Relaxed structures from a DFT study of Cl substituting for Cu at the metastable form of the Σ5 (310)[001] symmetric tilt grain boundary in θ-CuAl2

They can include metastable forms and reference structures, such as a clean host or a free molecule. Learned potentials proposed many of the starting structures, and made any amorphous part.

A slab (Al112ClCu55), relaxed in r2SCAN with the first 24 atoms held:
168
Lattice="9.5995 0 0 -2.3999 9.4891 0 0 0 39.15" pbc="T T F"
Al 1.202 6.825 18.48
Al 6.001 6.825 18.48
Al 1.202 3.579 18.765
Al 6.001 3.579 18.765
Cu 0.028 1.049 19.015
Cu 2.376 1.049 19.015
Cu 4.827 1.049 19.015
Cu 7.175 1.049 19.015
Al -1.198 5.928 19.406
Al 3.602 5.928 19.406
Al 3.602 2.924 19.927
Al 8.401 2.924 19.927
Al -1.198 8.62 20.423
Al 3.602 8.62 20.423
Al 1.202 2.212 21.069
Al 6.001 2.212 21.069
Al 3.602 0.432 21.234
Al 8.401 0.432 21.234
Cu 0.023 4.559 21.152
Cu 2.381 4.559 21.152
Cu 4.822 4.559 21.152
Cu 7.181 4.559 21.152
Al 1.202 6.794 21.172
Al 6.001 6.794 21.172
Cl 1.703 1.242 6.294
Al -1.216 6.841 6.532
Al 3.573 6.873 6.564
Al 5.998 7.213 7.531
Al 1.165 7.219 7.554
Cu -0.005 4.989 7.69
Cu 2.382 4.971 7.714
Cu 4.784 5.006 7.705
Cu 7.189 4.972 7.684
Al 1.215 2.777 7.982
Al -1.22 9.119 8.001
Al 3.534 8.991 8.142
Al 5.964 2.886 8.175
Al 8.451 3.356 9.187
Al 3.532 3.381 9.285
Al 3.59 6.526 9.32
Al -1.22 6.562 9.28
Cu 0.103 1.211 9.531
Cu 4.76 1.209 9.519
Cu 7.212 1.197 9.498
Al 6.027 8.539 9.835
Al 1.185 5.278 9.937
Al 5.979 5.251 9.939
Al 1.178 8.566 9.879
Al 1.217 2.821 11.055
Al 5.992 2.81 11.077
Al -1.187 9.193 11.124
Al 3.599 9.153 11.144
Cu -0.006 6.946 11.44
Cu 7.2 6.918 11.44
Cu 2.398 6.915 11.47
Cu 4.805 6.919 11.461
Al 8.411 4.653 11.624
Al 3.57 1.526 11.668
Al 8.447 1.507 11.709
Al 3.595 4.656 11.674
Al 1.206 8.592 12.931
Al 6.009 8.589 12.933
Al 1.196 5.34 13.033
Al 6.006 5.346 13.045
Cu -0.001 3.133 13.33
Cu 2.397 3.112 13.321
Cu 4.802 3.113 13.313
Cu 7.201 3.117 13.295
Al 5.993 0.876 13.541
Al 1.193 0.886 13.557
Al 3.61 7.138 13.675
Al -1.198 7.159 13.656
Al 3.595 1.521 14.883
Al 8.391 1.526 14.883
Al 3.602 4.73 14.905
Al 8.397 4.745 14.896
Cu -0.003 8.795 15.158
Cu 2.407 8.792 15.171
Cu 4.795 8.8 15.158
Cu 7.205 8.793 15.175
Al 1.205 6.551 15.449
Al 6.003 6.554 15.451
Al 1.199 3.383 15.57
Al 6 3.384 15.557
Al 1.198 0.954 16.745
Al 6 0.959 16.744
Al -1.2 7.314 16.878
Al 3.605 7.309 16.873
Cu -0.005 5.04 17.149
Cu 4.796 5.033 17.149
Cu 7.208 5.032 17.143
Al 3.606 2.717 17.242
Al 8.409 2.719 17.245
Cu 2.408 5.035 17.151
Al 1.199 9.153 17.329
Al 5.997 9.151 17.332
Al 3.602 2.856 22.685
Al 8.402 2.858 22.685
Al -1.195 6.097 22.708
Al 3.606 6.097 22.709
Cu 0.003 8.315 22.799
Cu 2.403 8.314 22.797
Cu 4.803 8.315 22.801
Cu 7.203 8.314 22.799
Al 1.202 0.98 23.332
Al 6.002 0.98 23.331
Al 1.2 4.269 23.367
Al 5.999 4.269 23.366
Al 3.602 0.33 24.541
Al 8.402 0.33 24.542
Al 1.204 6.722 24.464
Al 6.003 6.722 24.464
Cu 0.001 2.594 24.87
Cu 2.402 2.597 24.871
Cu 4.801 2.594 24.869
Cu 7.202 2.597 24.871
Al -1.201 4.852 25.116
Al 3.598 4.851 25.117
Al -1.199 8.04 25.104
Al 3.601 8.041 25.105
Al 1.206 0.94 26.384
Al 6.007 0.941 26.384
Al 1.199 4.174 26.487
Al 5.999 4.174 26.488
Cu 0 6.424 26.722
Cu 2.402 6.426 26.726
Cu 4.8 6.424 26.722
Cu 7.202 6.426 26.726
Al 1.2 8.656 26.97
Al 6 8.657 26.97
Al 3.605 2.338 27.084
Al 8.405 2.338 27.085
Al -1.197 4.765 28.262
Al 3.603 4.765 28.262
Al -1.193 7.962 28.379
Al 3.606 7.962 28.378
Cu 0.009 0.706 28.608
Cu 2.403 0.707 28.608
Cu 4.809 0.706 28.607
Cu 7.202 0.707 28.609
Al 1.202 2.945 28.879
Al 6.002 2.945 28.879
Al 1.2 6.12 28.969
Al 5.999 6.12 28.969
Al 1.208 8.571 30.131
Al 6.008 8.571 30.131
Al 3.603 2.265 30.177
Al 8.403 2.265 30.177
Cu -0.002 4.491 30.513
Cu 2.408 4.492 30.513
Cu 4.797 4.491 30.513
Cu 7.207 4.492 30.514
Al -1.197 6.724 30.8
Al 3.601 6.724 30.799
Al 1.206 0.364 30.867
Al 6.005 0.365 30.867
Al 1.207 2.789 32.007
Al 6.007 2.79 32.008
Al 1.204 6.123 31.967
Al 6.003 6.125 31.963
Cu 0.016 8.258 32.358
Cu 2.394 8.256 32.358
Cu 4.815 8.259 32.357
Cu 7.194 8.257 32.359
Al 3.611 0.939 32.564
Al 8.412 0.939 32.565
Al 3.606 3.659 32.629
Al 8.406 3.659 32.629
